Relaxed structures from a DFT study of interstitial H near the interface of orthorhombic Hf0.5Zr0.5O2(100) on amorphous SiO2

They can include metastable forms and reference structures, such as a clean host or a free molecule. Learned potentials proposed many of the starting structures, and made any amorphous part.

A periodic cell (HHf50O348Si74Zr50, charge +1), relaxed in HSE06:
523
Lattice="11.3553 11.343 0 -11.2586 11.343 0 0 0 25.8547" pbc="T T T"
O -1.647 8.004 0.029
O -1.54 19.307 0.011
O -0.107 10.254 0.053
O 2.891 17.323 0.061
O -0.047 21.569 0.069
O 2.875 6.008 0.168
O 4.964 7.65 0.24
O 7.281 8.853 0.25
O -4.5 12.402 0.193
O 6.789 12.422 0.177
O 0.329 6.802 0.32
O -6.606 7.775 0.251
O -4.155 8.807 0.291
O -1.943 13.244 0.291
O 9.365 13.228 0.288
O 0.427 18.108 0.268
O -8.845 10.86 0.355
O 2.447 10.919 0.38
O -6.385 15.465 0.427
O 4.964 15.537 0.409
Zr -2.192 4.131 0.953
Hf 1.082 4.993 0.952
Zr -8.84 13.204 0.978
Zr 2.464 13.158 0.967
Zr -2.149 15.469 0.968
Hf 1.14 16.298 0.964
Hf 3.561 9.295 1.057
Zr -0.022 8.602 1.215
Zr 0.067 19.895 1.215
Zr 4.647 5.846 1.3
Zr -4.442 10.702 1.305
Zr 6.833 10.702 1.278
Zr 4.654 17.252 1.259
Hf -3.095 7.406 1.414
Hf -7.661 9.523 1.382
Hf -0.786 11.951 1.433
Hf -5.347 14.129 1.377
Hf 5.959 14.157 1.358
Hf -3.029 18.741 1.393
Hf 10.507 11.941 1.454
O -2.504 10.738 1.731
O -0.397 3.721 1.846
O 8.793 10.755 1.756
O -7.013 12.93 1.81
O 4.297 12.99 1.788
O 1.997 19.794 1.778
O -4.77 6.259 1.859
O 1.855 8.471 1.891
O -0.351 15.065 1.863
O -4.665 17.541 1.866
O 2.021 3.421 2.444
O 5.326 10.104 2.408
O -3.567 14.679 2.442
O 7.734 14.684 2.427
O 0.953 1.088 2.471
O -5.942 10.128 2.495
O 0.977 12.441 2.458
O 2.057 14.754 2.456
O -2.449 5.631 2.59
O -1.403 7.938 2.575
O 3.223 16.943 2.597
O -2.372 16.964 2.591
O -1.354 19.279 2.554
O 3.219 5.601 2.671
O 4.153 7.935 2.661
O -0.28 10.242 2.7
O 6.528 12.38 2.744
O -0.216 21.569 2.693
O -7.135 7.953 2.767
O -4.765 12.389 2.759
O 0.706 6.156 2.93
O 0.744 17.555 2.902
O -3.808 8.708 2.982
O 7.492 8.694 2.954
O -8.262 10.735 3.036
O 3.02 10.773 3.025
O -5.961 15.381 3.016
O 5.342 15.399 3.012
O -1.504 1.637 3.105
O -1.464 12.976 3.103
Zr 0.258 2.866 3.623
Zr 2.423 7.34 3.619
Zr 4.651 11.869 3.618
Zr 0.306 14.196 3.631
Zr 2.462 18.667 3.634
Zr -4.26 5.128 3.652
Zr -2.029 9.701 3.748
Zr 9.266 9.7 3.718
Zr -6.595 11.912 3.697
Zr -4.202 16.471 3.66
Hf 3.431 4.101 4.032
Hf -1.003 6.31 4.023
Hf -5.616 8.592 4.04
Hf 5.654 8.606 3.963
Hf -10.063 10.906 4.008
Hf 1.266 10.89 3.987
Hf -3.284 13.176 4.033
Hf 7.999 13.169 4.021
Hf 3.484 15.43 4
Hf -0.96 17.658 4.02
O -0.956 4.256 4.518
O -5.443 6.548 4.504
O 5.838 6.549 4.471
O 1.266 8.811 4.509
O -3.2 11.12 4.537
O 8.121 11.117 4.528
O -7.745 13.352 4.473
O 3.57 13.355 4.464
O -0.899 15.608 4.526
O 1.326 20.155 4.473
O 0.514 1.302 5.034
O 5.077 10.361 5.026
O 0.569 12.633 5.027
O -1.674 19.45 5.05
O 2.759 5.835 5.125
O -1.725 8.106 5.066
O -6.234 10.361 5.065
O -3.948 14.916 5.067
O 7.354 14.922 5.052
O 2.823 17.169 5.086
O 1.69 3.563 5.235
O -2.819 5.835 5.23
O 1.739 14.907 5.231
O -2.774 17.182 5.222
O -7.325 8.083 5.325
O 3.961 8.095 5.264
O -0.58 10.387 5.28
O -5.079 12.652 5.33
O 6.258 12.651 5.338
O -0.512 21.733 5.269
O 0.196 6.547 5.709
O -4.309 8.85 5.7
O 6.982 8.84 5.658
O -8.816 11.108 5.707
O 2.493 11.109 5.709
O 9.228 13.385 5.75
O -6.562 15.626 5.713
O 4.74 15.619 5.707
O 0.269 17.9 5.69
O -2.069 13.387 5.756
Zr -2.195 4.094 6.305
Zr 4.578 6.365 6.29
Zr 0.088 8.641 6.279
Zr -4.44 10.912 6.316
Zr 6.863 10.902 6.287
Zr -8.949 13.159 6.301
Zr 2.368 13.158 6.285
Zr -2.146 15.443 6.309
Zr 4.635 17.686 6.308
Zr 0.131 19.984 6.275
Hf -3.167 7.432 6.613
Hf -7.65 9.694 6.637
Hf 3.659 9.696 6.614
Hf -0.882 11.988 6.62
Hf 10.412 11.992 6.619
Hf -3.136 18.786 6.593
Hf 1.367 5.152 6.663
Hf -5.4 14.247 6.676
Hf 5.91 14.238 6.664
Hf 1.415 16.489 6.653
O -4.872 6.266 7.126
O 1.931 8.588 7.137
O -4.828 17.601 7.109
O 1.969 19.936 7.132
O -0.358 4.003 7.171
O -2.621 10.863 7.189
O 8.684 10.856 7.174
O -7.12 13.112 7.193
O 4.189 13.111 7.189
O -0.307 15.354 7.17
O 0.829 1.149 7.594
O -1.4 7.972 7.649
O 5.416 10.254 7.648
O 0.884 12.495 7.585
O -1.356 19.315 7.63
O 3.151 5.68 7.691
O -5.888 10.253 7.67
O -3.627 14.798 7.72
O 7.677 14.799 7.715
O 3.187 17.028 7.677
O -0.266 10.235 7.829
O -2.482 17.053 7.841
O -0.224 21.579 7.828
O 1.99 3.412 7.94
O -2.526 5.707 7.851
O -7.041 8.006 7.9
O 4.277 8.001 7.865
O 2.042 14.758 7.935
O -4.73 12.524 7.975
O 6.575 12.525 7.98
O 0.764 6.292 8.337
O -3.773 8.59 8.335
O 7.528 8.59 8.315
O 0.807 17.638 8.327
O -1.529 1.782 8.413
O 3.08 10.844 8.365
O -8.233 10.854 8.373
O -1.476 13.126 8.418
O -6.01 15.326 8.417
O 5.295 15.337 8.41
Zr -4.359 5.237 8.924
Zr 2.509 7.451 8.885
Zr -2.072 9.752 8.894
Zr 9.228 9.755 8.888
Zr -4.313 16.584 8.916
Zr 2.549 18.791 8.889
Zr 0.182 2.901 8.955
Zr -6.506 12.002 8.972
Zr 4.802 11.999 8.962
Zr 0.237 14.244 8.951
Hf 1.234 10.834 9.147
Hf -1.086 6.436 9.192
Hf -10.083 10.84 9.151
Hf -1.042 17.778 9.18
Hf -5.594 8.722 9.302
Hf 5.711 8.725 9.288
Hf 3.427 4.056 9.358
Hf -3.315 13.289 9.355
Hf 7.987 13.287 9.353
Hf 3.48 15.392 9.355
O -5.59 6.631 9.692
O 5.71 6.632 9.68
O 1.219 8.783 9.655
O 1.269 20.133 9.653
O -0.977 4.375 9.833
O -0.934 15.719 9.824
O -2.988 11.3 9.98
O 8.312 11.298 9.967
O -7.711 13.332 10.001
O 3.6 13.331 9.995
O 0.646 1.236 10.101
O 0.712 12.578 10.084
O -1.695 8.176 10.237
O 5.18 10.489 10.239
O 2.79 17.187 10.247
O -1.647 19.518 10.225
O 2.736 5.847 10.255
O -6.137 10.489 10.252
O -2.881 5.989 10.406
O -0.578 10.398 10.364
O -3.947 15.07 10.404
O 7.363 15.067 10.408
O -2.837 17.336 10.398
O -0.535 21.74 10.365
O 3.901 8.223 10.541
O 1.616 3.56 10.63
O -7.404 8.219 10.56
O -5.053 12.816 10.625
O 6.256 12.817 10.63
O 1.666 14.902 10.625
O 7.037 8.982 10.931
O 0.019 6.574 11.016
O -4.276 8.983 10.95
O -6.586 15.677 11.043
O 4.724 15.67 11.042
O 0.068 17.92 11.003
O -2.134 2.231 11.136
O -9.035 10.865 11.119
O 2.276 10.861 11.112
O -2.092 13.577 11.138
Zr 4.458 6.431 11.445
Zr 0.181 20.029 11.447
Zr -2.257 4.294 11.5
Zr 0.134 8.687 11.451
Zr -9.079 12.909 11.518
Zr 2.232 12.904 11.51
Zr -2.214 15.643 11.493
Zr 4.512 17.766 11.451
Zr -4.569 10.986 11.69
Zr 6.744 10.985 11.683
Hf -1.285 11.767 11.664
Hf 10.039 11.773 11.669
Hf -3.068 7.578 11.841
Hf 1.28 16.624 11.848
Hf -3.02 18.926 11.832
Hf 1.233 5.28 11.861
O 6.387 6.418 12.145
Hf -5.354 14.411 12.107
Hf 5.957 14.407 12.11
O -4.917 6.402 12.156
O 1.825 8.266 12.288
Hf -7.952 9.521 12.316
Hf 3.353 9.528 12.325
O 1.87 19.604 12.284
O -0.442 4.003 12.533
O -0.392 15.35 12.504
O 0.276 1.501 12.602
O -2.858 11.15 12.602
O 8.458 11.149 12.591
O 0.323 12.838 12.571
O 3.008 5.84 12.829
O 3.055 17.169 12.824
O -1.411 8.203 12.883
O -0.351 10.35 12.943
O -1.364 19.55 12.879
O -0.294 21.693 12.947
O -2.523 5.824 12.99
O -7.799 12.346 12.973
O 3.513 12.333 12.965
O -2.48 17.172 12.988
O -6.139 10.414 13.086
O 5.176 10.412 13.082
O -5.187 12.633 13.13
O 6.127 12.63 13.132
O -6.684 7.758 13.183
O 4.619 7.774 13.172
O -3.812 15.184 13.217
O 7.504 15.175 13.223
O 1.893 3.293 13.277
O 1.93 14.619 13.276
Si 0.284 2.879 13.425
Si 0.318 14.215 13.393
O -4.012 8.306 13.532
O 7.294 8.321 13.52
Si -5.194 7.26 13.572
Si 6.11 7.277 13.56
O -6.731 14.778 13.563
O 4.567 14.766 13.559
O 0.807 5.867 13.777
Si -6.474 11.869 13.784
Si 4.84 11.865 13.782
O 0.852 17.202 13.765
Si -0.973 9.298 14.024
Si -0.919 20.639 14.023
Si -3.49 5.175 14.143
Si -3.456 16.527 14.137
O -8.593 9.867 14.18
O 2.711 9.878 14.186
Si 2.282 6.144 14.324
Si 2.327 17.47 14.316
Si 3.167 3.528 14.385
Si 3.206 14.851 14.381
O -4.814 6.042 14.613
O -4.777 17.4 14.6
O 0.309 8.743 14.816
O -0.283 13.981 14.822
O 0.361 20.077 14.814
O -0.251 2.656 14.882
O -2.105 9.605 15.136
O 9.216 9.61 15.142
O 2.903 4.908 15.169
O 2.534 7.461 15.197
Si 1.875 8.946 15.188
O 2.938 16.232 15.165
O 2.585 18.785 15.186
Si 1.931 20.271 15.177
O -6.501 12.026 15.409
O 4.809 12.019 15.407
O -2.611 4.989 15.48
O -8.39 13.717 15.482
O 2.911 13.694 15.475
O -2.594 16.34 15.485
O -10.886 11.624 16.035
O 0.368 11.606 15.963
Si -0.242 1.753 16.221
Si -0.237 13.08 16.16
O -1.787 7.351 16.44
Si -7.154 13.184 16.371
Si 4.149 13.172 16.369
O -1.753 18.696 16.447
O -6.189 14.493 16.54
O 5.102 14.49 16.532
Si -2.098 8.936 16.627
O -1.78 12.904 16.596
O 9.558 12.91 16.609
Si -2.037 20.285 16.634
Si -1.898 5.768 16.721
O 1.778 9.558 16.705
Si -1.867 17.112 16.721
O 1.849 20.868 16.698
O -0.469 16.35 17.017
O -0.511 5.002 17.058
Si 0.529 10.487 17.149
O 0.58 13.96 17.237
Si 0.618 21.802 17.173
O 0.534 2.623 17.34
O 7.536 14.404 17.315
O -3.522 9.13 17.428
O 7.802 9.152 17.437
O -0.864 9.666 17.4
O -3.764 14.409 17.361
O -0.788 20.996 17.405
Si 6.08 14.921 17.742
Si -5.225 14.926 17.763
O -7.589 12.747 17.875
O 3.726 12.741 17.878
Si -2.555 13.502 17.875
Si 8.736 13.503 17.862
Si -0.24 3.806 18.131
O -2.685 5.58 18.101
Si -0.162 15.137 18.057
O -5.165 16.503 18.147
O 6.135 16.498 18.127
O -2.627 16.908 18.116
O 0.821 11.34 18.498
O -10.396 11.228 18.558
O -1.592 3.094 18.706
O -3.152 12.278 18.723
O 8.121 12.28 18.7
O -1.494 14.43 18.685
Si -4.234 8.904 18.895
Si 7.083 8.911 18.9
Si -3.985 5.802 18.99
O 5.603 14.102 19.049
Si -3.926 17.15 19.008
O -5.723 14.105 19.06
O 5.469 9.043 19.185
O -5.848 9.059 19.192
O 0.785 15.644 19.234
O -4.02 7.368 19.302
O 7.323 7.378 19.3
Si -7.024 13.197 19.345
Si 4.305 13.191 19.343
O 0.634 4.321 19.359
O 1.265 6.882 19.695
O 1.363 18.216 19.662
O -3.518 9.941 19.906
O 7.783 9.954 19.916
O 0.585 9.364 20.046
Si 0.316 10.935 19.98
Si -2.806 11.381 20.012
Si 8.497 11.395 19.991
Si 0.36 22.23 20.017
O 10.07 11.213 20.075
O -6.568 11.884 20.142
O 4.759 11.878 20.138
O -1.237 11.203 20.152
O 0.573 20.655 20.2
Si 1.202 16.737 20.306
O -3.853 5.03 20.395
Si 1.144 5.425 20.387
O -8.225 8.713 20.442
O 3.093 8.685 20.41
O -7.985 13.997 20.394
O 3.359 14.005 20.393
O -3.815 16.398 20.425
Si 1.553 8.217 20.566
Si -6.614 8.797 20.616
Si 4.694 8.774 20.607
Si 1.613 19.517 20.591
O 2.614 5.083 20.928
O 2.62 16.396 20.971
O 1.051 11.76 21.141
O -10.296 11.733 21.185
O 5.108 15.749 21.25
O -3.286 12.185 21.302
O 8.063 12.214 21.289
O -6.198 15.683 21.251
Si 3.544 3.891 21.439
O 5.206 7.435 21.364
O -6.114 7.456 21.372
Si 3.61 15.233 21.45
O 0.114 16.826 21.515
O 0.177 5.524 21.686
O -6.252 9.945 21.703
O 5.051 9.925 21.692
Si -6.58 11.515 21.719
Si 4.736 11.495 21.714
Si -4.687 15.948 21.704
Si 6.637 15.956 21.686
O 1.059 7.946 22.09
O 1.19 19.129 22.126
O -4.035 14.587 22.256
O 7.248 14.586 22.253
O -8.005 11.753 22.386
O 3.315 11.761 22.378
Si -4.028 12.995 22.444
Si 7.291 12.992 22.435
O 5.808 12.37 22.546
Si -9.577 11.964 22.591
Si 1.742 11.974 22.567
O -5.525 12.403 22.557
O -4.725 5.797 22.804
Si 0.448 6.635 22.84
O -4.753 17.1 22.843
Si 0.46 17.796 22.762
Si -5.827 6.98 22.89
Si 5.476 7.01 22.903
O 3.316 3.641 23.03
O 3.429 14.948 23.04
O 1.36 2.08 23.202
O 1.43 13.445 23.171
O 4.175 17.791 23.591
O 4.103 6.667 23.669
O -0.907 6.791 23.7
O -10.048 10.862 23.709
O 1.236 10.899 23.682
O 1.629 17.187 23.698
O -0.84 18.043 23.672
O -5.284 8.208 23.818
O 6.181 8.208 23.759
O -3.185 12.746 23.807
O 8.136 12.752 23.798
H 2.139 20.011 23.796
O 1.615 6.234 23.867
Si 2.546 14.155 24.147
Si 2.476 2.83 24.153
Si 2.82 17.991 24.451
O 2.469 19.593 24.6
Si 2.838 6.944 24.671
O -7.969 13.076 24.998
O 3.349 13.05 24.987
O 2.69 8.472 25.171
Si -1.128 6.465 25.285
Si -5.558 8.713 25.313
Si 5.895 8.676 25.259
Si -10.168 11.081 25.297
Si 1.142 11.087 25.266
Si -3.325 13.254 25.305
Si 7.984 13.252 25.298
Si -1.052 17.765 25.275
O 1.85 3.574 25.506
O -0.629 4.818 25.54
O 1.92 14.887 25.518
O 5.225 10.1 25.647
O -0.575 16.124 25.553
O -6.139 10.17 25.741
O -3.827 14.748 25.671
O 7.5 14.756 25.653
O 0.602 1.199 25.814
O -2.668 5.907 25.84
O 0.636 12.55 25.788
O -2.606 17.235 25.826
